Relaxed crystal structures

PrPt5 (P6/mmm), relaxed in PBE:
{"group": "P6/mmm", "cell": {"a": 5.429, "c": 4.446}, "sites": [["Pr", "1a", 0, 0, 0], ["Pt", "2c", "1/3", "2/3", 0], ["Pt", "3g", 0.5, 0, 0.5]]}

HfBe5 (P6/mmm), relaxed in PBE:
{"group": "P6/mmm", "cell": {"a": 4.525, "c": 3.438}, "sites": [["Hf", "1a", 0, 0, 0], ["Be", "2c", "1/3", "2/3", 0], ["Be", "3g", 0.5, 0, 0.5]]}

HfCo3B2 (P6/mmm), relaxed in PBE:
{"group": "P6/mmm", "cell": {"a": 4.817, "c": 3.061}, "sites": [["Hf", "1a", 0, 0, 0], ["B", "2c", "1/3", "2/3", 0], ["Co", "3g", 0.5, 0, 0.5]]}

ScCo3B2 (P6/mmm), relaxed in PBE:
{"group": "P6/mmm", "cell": {"a": 4.887, "c": 2.971}, "sites": [["Sc", "1a", 0, 0, 0], ["B", "2c", "1/3", "2/3", 0], ["Co", "3g", 0.5, 0, 0.5]]}

LuCo3B2 (P6/mmm), relaxed in PBE:
{"group": "P6/mmm", "cell": {"a": 4.956, "c": 3.001}, "sites": [["Lu", "1a", 0, 0, 0], ["B", "2c", "1/3", "2/3", 0], ["Co", "3g", 0.5, 0, 0.5]]}

HfIr2Be3 (P6/mmm), relaxed in PBE:
{"group": "P6/mmm", "cell": {"a": 4.938, "c": 3.709}, "sites": [["Hf", "1a", 0, 0, 0], ["Ir", "2c", "1/3", "2/3", 0], ["Be", "3g", 0.5, 0, 0.5]]}

HfRu2Be3 (P6/mmm), relaxed in PBE:
{"group": "P6/mmm", "cell": {"a": 4.866, "c": 3.746}, "sites": [["Hf", "1a", 0, 0, 0], ["Ru", "2c", "1/3", "2/3", 0], ["Be", "3g", 0.5, 0, 0.5]]}

ZrCo3B2 (P6/mmm), relaxed in PBE:
{"group": "P6/mmm", "cell": {"a": 4.869, "c": 3.023}, "sites": [["Zr", "1a", 0, 0, 0], ["B", "2c", "1/3", "2/3", 0], ["Co", "3g", 0.5, 0, 0.5]]}

LuIr3Be2 (P6/mmm), relaxed in PBE:
{"group": "P6/mmm", "cell": {"a": 5.397, "c": 3.421}, "sites": [["Lu", "1a", 0, 0, 0], ["Be", "2c", "1/3", "2/3", 0], ["Ir", "3g", 0.5, 0, 0.5]]}

CeCo3B2 (P6/mmm), relaxed in PBE:
{"group": "P6/mmm", "cell": {"a": 5.03, "c": 3.026}, "sites": [["Ce", "1a", 0, 0, 0], ["B", "2c", "1/3", "2/3", 0], ["Co", "3g", 0.5, 0, 0.5]]}
